Relaxed point defects in Sc3RhO6 (R-3)

Each is one defect in a periodic cell, named by the atoms that it adds and removes. Nearby atoms may have rearranged, and its site needn't be the most stable one. Unless it was free, the lattice is the bulk crystal's, which may come from another functional.

One interstitial H atom (HO108Rh18Sc54, charge +1), relaxed in r2SCAN:
181
Lattice="4.416 -7.6488 10.3168 -8.832 0 10.3168 -4.416 -7.6488 -10.3168" pbc="T T T"
Rh -4.426 -7.647 -10.301
H -5.789 -6.91 -6.811
O -5.321 -6.206 -6.317
Rh -4.408 -7.685 -5.127
O -3.389 -6.166 -4.172
O -3.66 -9.273 -4.126
O -6.207 -7.484 -4.123
O -1.54 -9.971 -2.147
Sc -3.627 -9.681 -2.105
O -7.892 -8.986 -2.111
Sc -6.589 -7.334 -2.094
Sc -3.053 -5.942 -2.123
O -3.838 -3.991 -2.13
Sc -1.382 -11.897 -1.393
O -0.597 -13.858 -1.295
Sc -6.672 -10.537 -1.323
O -5.373 -8.872 -1.309
Sc -9.639 -8.161 -1.319
Sc -0.797 -8.158 -1.327
O -11.739 -7.861 -1.304
O -2.887 -7.858 -1.313
O -5.001 -6.218 -1.322
Sc -5.783 -4.262 -1.312
Sc -2.256 -2.886 -1.327
O -0.964 -1.22 -1.295
O -3.384 -11.29 -0.717
O -8.097 -6.731 -0.691
O -1.796 -4.935 -0.702
Rh -4.42 -7.645 -0.001
O -1.043 -11.584 0.619
O -7.048 -10.374 0.696
O -9.583 -8.566 0.702
O -0.732 -8.573 0.7
O -5.447 -4.005 0.7
O -2.629 -2.718 0.696
Sc -3.077 -11.018 1.3
O -3.843 -9.074 1.312
O -5.948 -7.435 1.315
Sc -8.033 -7.14 1.329
O -3.467 -6.431 1.313
Sc -2.165 -4.778 1.323
O -1.51 -15.063 1.384
Rh -8.832 -10.2 1.719
Rh 0.006 -10.188 1.722
Rh -4.41 -2.549 1.726
Sc -0.769 -13.135 1.906
O -2.864 -12.94 2.099
O -4.996 -11.316 2.126
Sc -5.792 -9.358 2.116
Sc -11.082 -7.981 2.115
Sc -2.251 -7.976 2.114
O -9.778 -6.322 2.141
O -0.95 -6.321 2.125
Sc -5.211 -5.611 2.119
O -7.298 -5.312 2.122
O -0.58 -3.671 2.129
Sc -1.371 -1.734 2.111
O -8.086 -11.83 2.739
O -10.614 -10.024 2.742
O -1.79 -10.034 2.724
O -7.793 -8.739 2.743
O 1.046 -8.744 2.745
O -3.665 -4.182 2.746
O -6.191 -2.378 2.747
O 0.722 -11.861 2.754
O -3.37 -1.085 2.76
Rh -4.403 -12.749 3.432
Rh -8.817 -5.098 3.444
Rh 0.001 -5.103 3.442
O -5.454 -9.114 4.134
O -11.473 -7.828 4.142
O -2.628 -7.833 4.134
O -5.158 -6.025 4.138
O -1.048 -1.451 4.148
O -5.936 -12.541 4.742
Sc -2.16 -9.883 4.749
O -3.834 -14.189 4.754
Sc -8.031 -12.24 4.756
Sc 0.879 -12.187 4.776
O -3.472 -11.535 4.767
Sc -10.985 -9.879 4.76
Sc -7.457 -8.489 4.761
Sc 1.375 -8.484 4.76
O -8.244 -6.533 4.755
O 0.581 -6.539 4.753
O -10.335 -4.877 4.765
O -1.528 -4.897 4.759
Sc -3.618 -4.604 4.766
O -7.869 -3.879 4.757
O 0.951 -3.878 4.756
Sc -6.572 -2.224 4.764
Sc -3.085 -0.872 4.797
Rh -4.412 -7.658 5.159
O -0.938 -11.495 5.505
O -0.574 -8.793 5.544
Sc -10.186 -6.816 5.548
Sc 2.168 -5.433 5.539
Sc -5.795 -14.457 5.558
Sc -2.316 -13.07 5.616
O -9.779 -11.423 5.56
Sc -5.219 -10.707 5.555
O -7.301 -10.416 5.558
O 1.548 -10.422 5.559
O -9.408 -8.766 5.555
Sc -1.367 -6.825 5.554
Sc -6.659 -5.433 5.56
O -5.36 -3.774 5.568
Sc -0.799 -3.079 5.56
Sc -9.595 -3.045 5.561
O -2.885 -2.781 5.579
O -5.008 -1.117 5.586
O -7.793 -13.834 6.184
O -3.663 -9.29 6.176
O -6.195 -7.485 6.185
O 2.637 -7.482 6.177
O -3.372 -6.2 6.182
O -8.075 -1.629 6.19
Rh -8.83 -10.198 6.869
Rh -0.005 -10.232 6.854
Rh -4.421 -2.558 6.891
O -5.466 -14.208 7.582
O -2.649 -12.921 7.591
O -5.167 -11.118 7.577
O -9.882 -6.562 7.565
O -1.038 -6.576 7.574
O -7.051 -5.274 7.577
O 1.774 -5.282 7.555
O -9.578 -3.463 7.577
O -0.743 -3.474 7.573
Sc -7.473 -13.587 8.208
O -8.251 -11.632 8.181
O -1.529 -10.003 8.17
Sc -3.621 -9.693 8.199
O -7.886 -8.981 8.189
O 0.938 -9 8.154
Sc -6.58 -7.323 8.204
Sc 2.248 -7.327 8.194
Sc -3.049 -5.949 8.203
O -3.838 -3.991 8.196
O -5.952 -2.338 8.202
Sc -8.038 -2.042 8.216
Rh -4.427 -12.746 8.607
Rh -8.838 -5.101 8.595
Rh -0.003 -5.111 8.591
Sc -6.673 -10.524 8.993
O -5.366 -8.872 9.004
Sc -0.799 -8.175 8.987
O -2.881 -7.875 9.003
O -4.996 -6.223 9.003
Sc -5.786 -4.266 8.995
O -6.204 -12.574 9.624
O -3.375 -11.289 9.626
O -8.094 -6.73 9.618
O 0.751 -6.747 9.615
O -1.783 -4.936 9.619
O -7.799 -3.646 9.625
Rh -4.412 -7.653 10.317
O -7.039 -10.373 11.024
O -0.737 -8.569 11.014
O -5.457 -4.011 11.014
O -7.864 -14.06 11.603
Sc -6.539 -12.416 11.639
Sc -3.038 -11.034 11.646
O -3.826 -9.08 11.634
O -5.944 -7.434 11.629
Sc -8.03 -7.133 11.64
Sc 0.795 -7.137 11.638
O -3.46 -6.433 11.631
Sc -2.164 -4.772 11.639
Sc -7.461 -3.393 11.643
O -8.256 -1.429 11.642
Sc -5.77 -9.351 12.431
Sc -2.245 -7.977 12.433
O -0.936 -6.316 12.435
Sc -5.209 -5.611 12.427
O -7.299 -5.312 12.445
O -4.984 -11.31 12.453
O -5.156 -6.025 14.449
O -5.448 -9.108 14.453
O -2.626 -7.82 14.453
Rh -4.409 -7.649 15.477
